Relaxed surfaces of Ti4ZnN2 (Cmcm)

Miller indices refer to the conventional cell with roughly a = 3.1 Å, b = 10.4 Å, c = 10.9 Å. A slab's termination, or an adsorbate's site, needn't be the most stable one. Unless it was free, the lattice is the bulk crystal's, which may come from another functional.

A (130) slab (20 N, 40 Ti and 10 Zn atoms), relaxed in r2SCAN:
70
Lattice="6.9377 0 0 0 10.7688 0 0 0 25.4226" pbc="T T F"
Zn 6.782 8.077 7.206
Ti 4.842 6.438 7.705
Ti 2.404 8.077 7.675
Ti 4.842 9.716 7.705
N 2.856 6.043 7.874
N 2.856 10.11 7.874
N 5.665 0.69 8.247
N 5.665 4.695 8.247
Ti 0.785 5.446 8.309
Ti 0.785 10.708 8.309
Ti 3.672 1.11 8.652
Zn 1.616 2.692 8.673
Ti 6.04 2.692 8.661
Ti 3.672 4.274 8.652
Zn 4.846 8.077 9.636
Ti 0.449 8.077 9.781
Ti 2.823 6.49 9.943
Ti 2.823 9.664 9.943
N 0.787 6.025 10.218
N 0.787 10.128 10.218
Ti 5.667 0.002 10.437
Ti 5.667 5.382 10.437
N 3.625 0.668 10.656
N 3.625 4.716 10.656
Ti 1.63 1.153 10.91
Ti 1.63 4.231 10.91
Ti 4.036 2.692 10.95
Zn 6.523 2.692 11.17
Zn 2.747 8.077 11.979
Ti 5.291 8.077 12.15
Ti 0.725 6.492 12.185
Ti 0.725 9.661 12.185
N 5.671 6.04 12.496
N 5.671 10.113 12.496
Ti 3.616 0 12.711
Ti 3.616 5.384 12.711
N 1.561 0.656 12.927
N 1.561 4.729 12.927
Ti 6.507 1.108 13.238
Ti 6.507 4.277 13.238
Ti 1.941 2.692 13.273
Zn 4.485 2.692 13.443
Zn 0.709 8.077 14.253
Ti 5.602 6.538 14.513
Ti 3.196 8.077 14.472
Ti 5.602 9.615 14.513
N 3.607 6.053 14.766
N 3.607 10.101 14.766
Ti 1.565 5.387 14.986
Ti 1.565 10.767 14.986
N 6.445 0.64 15.204
N 6.445 4.744 15.204
Ti 4.409 1.105 15.48
Ti 4.409 4.279 15.48
Ti 6.784 2.692 15.642
Zn 2.386 2.692 15.786
Zn 5.616 8.077 16.75
Ti 3.56 6.495 16.77
Ti 1.193 8.077 16.762
Ti 3.56 9.658 16.77
Ti 6.447 0.061 17.113
Ti 6.447 5.323 17.113
N 1.568 6.074 17.176
N 1.568 10.079 17.176
N 4.377 0.659 17.548
N 4.377 4.726 17.548
Ti 2.39 1.053 17.718
Ti 4.828 2.692 17.748
Ti 2.39 4.331 17.718
Zn 0.45 2.692 18.217

A (130) slab with Zn2 beyond the crystal's formula (20 N, 40 Ti and 12 Zn atoms), relaxed in r2SCAN:
72
Lattice="6.9377 0 0 0 10.7688 0 0 0 26.9557" pbc="T T F"
Zn 6.89 2.692 7.396
Zn 3.947 8.077 7.989
Ti 6.503 8.077 8.441
Ti 2.001 6.436 8.454
Ti 2.001 9.717 8.454
N 0.016 6.065 8.641
N 0.016 10.088 8.641
N 2.85 0.657 9.03
N 2.85 4.727 9.03
Ti 4.882 5.46 9.077
Ti 4.882 10.693 9.077
Ti 0.847 1.105 9.405
Ti 3.159 2.692 9.385
Ti 0.847 4.28 9.405
Zn 5.657 2.692 9.529
Zn 2.022 8.077 10.386
Ti 4.558 8.077 10.565
Ti 6.934 6.492 10.707
Ti 6.934 9.661 10.707
N 4.894 6.026 10.987
N 4.894 10.127 10.987
Ti 2.828 0.005 11.197
Ti 2.828 5.38 11.197
N 0.785 0.672 11.417
N 0.785 4.712 11.417
Ti 5.738 1.146 11.693
Ti 1.2 2.692 11.715
Ti 5.738 4.239 11.693
Zn 3.693 2.692 11.9
Zn 6.854 8.077 12.748
Ti 2.456 8.077 12.901
Ti 4.829 6.499 12.959
Ti 4.829 9.654 12.959
N 2.841 6.038 13.256
N 2.841 10.115 13.256
Ti 0.782 0 13.478
Ti 0.782 5.384 13.478
N 5.661 0.654 13.699
N 5.661 4.731 13.699
Ti 3.673 1.114 13.997
Ti 3.673 4.27 13.997
Ti 6.046 2.692 14.054
Zn 1.648 2.692 14.207
Zn 4.809 8.077 15.056
Ti 0.364 8.077 15.241
Ti 2.764 6.53 15.263
Ti 2.764 9.623 15.263
N 0.779 6.057 15.539
N 0.779 10.096 15.539
Ti 5.674 5.389 15.759
Ti 5.674 10.764 15.759
N 3.608 0.641 15.968
N 3.608 4.743 15.968
Ti 1.568 1.108 16.249
Ti 1.568 4.277 16.249
Ti 3.944 2.692 16.391
Zn 6.48 2.692 16.57
Zn 2.845 8.077 17.426
Ti 0.718 6.489 17.551
Ti 5.343 8.077 17.571
Ti 0.718 9.664 17.551
Ti 3.62 0.076 17.879
Ti 3.62 5.309 17.879
N 5.652 6.042 17.926
N 5.652 10.112 17.926
N 1.549 0.681 18.315
N 1.549 4.704 18.315
Ti 6.501 1.052 18.502
Ti 1.999 2.692 18.515
Ti 6.501 4.333 18.502
Zn 4.555 2.692 18.967
Zn 1.612 8.077 19.56

A (130) slab with Ti4Zn beyond the crystal's formula (18 N, 40 Ti and 10 Zn atoms), relaxed in r2SCAN:
68
Lattice="6.9377 0 0 0 10.7688 0 0 0 25.4226" pbc="T T F"
Zn 6.798 8.076 7.128
Ti 4.884 6.45 7.731
Ti 2.39 7.964 7.65
Ti 4.913 9.7 7.703
N 2.885 6.021 7.874
N 5.675 0.715 8.262
N 5.672 4.7 8.256
Ti 0.786 5.439 8.309
Ti 0.658 10.757 8.333
Zn 1.615 2.703 8.644
Ti 3.719 1.17 8.673
Ti 6.048 2.713 8.683
Ti 3.684 4.265 8.662
Ti 0.459 8.079 9.732
Zn 4.829 8.091 9.666
Ti 2.825 6.476 9.941
Ti 2.821 9.684 9.875
N 0.787 6.019 10.217
N 0.77 10.134 10.217
Ti 5.672 5.381 10.449
Ti 5.651 0.002 10.45
N 3.624 0.671 10.666
N 3.631 4.705 10.661
Ti 1.636 1.149 10.891
Ti 1.633 4.221 10.902
Ti 4.04 2.69 10.988
Zn 6.527 2.688 11.191
Zn 2.757 8.092 11.936
Ti 0.729 6.494 12.173
Ti 5.295 8.076 12.172
Ti 0.722 9.66 12.163
N 5.678 6.038 12.502
N 5.676 10.117 12.51
Ti 3.616 0 12.711
Ti 3.616 5.384 12.711
N 1.556 0.652 12.913
N 1.554 4.731 12.921
Ti 6.511 1.109 13.26
Ti 1.938 2.693 13.251
Ti 6.503 4.275 13.25
Zn 4.475 2.677 13.487
Zn 0.705 8.081 14.231
Ti 3.192 8.079 14.435
Ti 5.599 6.548 14.52
Ti 5.596 9.62 14.532
N 3.602 6.064 14.762
N 3.608 10.098 14.756
Ti 1.56 5.388 14.974
Ti 1.582 10.766 14.973
N 6.462 0.635 15.206
N 6.445 4.75 15.206
Ti 4.412 1.085 15.548
Ti 4.407 4.293 15.482
Ti 6.774 2.69 15.69
Zn 2.403 2.677 15.756
Ti 1.184 8.056 16.739
Ti 3.513 9.598 16.75
Ti 3.548 6.504 16.761
Zn 5.618 8.066 16.778
Ti 6.574 0.012 17.09
Ti 6.447 5.33 17.114
N 1.561 6.069 17.167
N 1.557 10.054 17.16
N 4.347 4.748 17.549
Ti 2.319 1.069 17.719
Ti 2.348 4.319 17.691
Ti 4.842 2.805 17.772
Zn 0.434 2.692 18.295
